Relaxed structures: HfFe6Ge4Si2

In HfFe6Ge4Si2, one Fe atom in 18 was replaced by Co or Zn. All runs used one cell of 39 atoms, in which the atoms and the lattice relaxed.

HfFe6Ge4Si2 (P6/mmm), spin-polarized, relaxed in PBEsol (doubtful):
{"group": "P6/mmm", "cell": {"a": 4.906, "c": 7.842}, "sites": [["Fe", "6i", 0, 0.5, 0.2423], ["Ge", "2d", "1/3", "2/3", 0.5], ["Ge", "2e", 0, 0, 0.3408], ["Hf", "1a", 0, 0, 0], ["Si", "2c", "1/3", "2/3", 0]]}

Co substituting for Fe in HfFe6Ge4Si2 (P6/mmm), 1 in 18, spin-polarized, relaxed in PBEsol (doubtful):
{"group": "Cmm2", "cell": {"a": 8.522, "b": 14.701, "c": 7.821}, "sites": [["Co", "2b", 0, 0.5, 0.2439], ["Fe", "2b", 0, 0.5, 0.7573], ["Fe", "4c", 0.25, 0.25, 0.2426], ["Fe", "4c", 0.25, 0.25, 0.7573], ["Fe", "4e", 0, 0.1637, 0.7578], ["Fe", "4e", 0, 0.1711, 0.2424], ["Fe", "8f", 0.2447, 0.0837, 0.2414], ["Fe", "8f", 0.2479, 0.4178, 0.7583], ["Ge", "2a", 0, 0, 0.341], ["Ge", "2a", 0, 0, 0.6589], ["Ge", "4d", 0.1672, 0.5, 0.4957], ["Ge", "4e", 0, 0.3321, 0.659], ["Ge", "4e", 0, 0.3365, 0.3402], ["Ge", "8f", 0.1665, 0.1667, 0.5015], ["Hf", "2a", 0, 0, 0.0007], ["Hf", "4e", 0, 0.3334, 0.9998], ["Si", "4d", 0.1647, 0.5, 0.0052], ["Si", "8f", 0.1662, 0.167, 0.9983]]}

Zn substituting for Fe in HfFe6Ge4Si2 (P6/mmm), 1 in 18, spin-polarized, relaxed in PBEsol (doubtful):
39
Lattice="0 0 7.807 -0.0014 8.6287 0 -7.3326 4.3155 0" pbc="T T T"
Si -7.327 7.206 0.042
Si -2.451 7.205 0.042
Hf -4.889 8.63 0.016
Si -7.327 10.054 0.042
Si -2.452 10.053 0.042
Fe -1.222 2.157 1.879
Fe -3.664 2.267 1.883
Zn -4.889 4.315 1.876
Fe -6.114 6.364 1.883
Fe -3.665 6.365 1.883
Fe -1.223 6.472 1.879
Fe -7.234 8.629 1.897
Fe -2.544 8.63 1.897
Fe -6.113 10.894 1.883
Ge -2.303 4.315 2.672
Ge -4.889 8.63 2.657
Ge -0.143 8.628 2.672
Ge -7.324 7.199 3.864
Ge -2.454 7.198 3.864
Ge -7.325 10.061 3.864
Ge -2.455 10.06 3.864
Ge -4.889 5.826 3.996
Ge -4.889 11.433 3.996
Ge -7.25 4.316 5.14
Ge -2.527 4.314 5.14
Ge -4.889 8.63 5.147
Fe -1.222 2.157 5.91
Fe -4.889 4.315 5.908
Fe -0.111 4.315 5.93
Fe -1.223 6.472 5.911
Fe -6.139 6.574 5.92
Fe -3.638 6.573 5.92
Fe -2.335 8.629 5.93
Fe -6.14 10.686 5.92
Fe -3.639 10.685 5.92
Si -4.889 5.821 7.719
Si -4.889 11.438 7.719
Hf -7.327 4.315 7.802
Hf -2.45 4.315 7.802
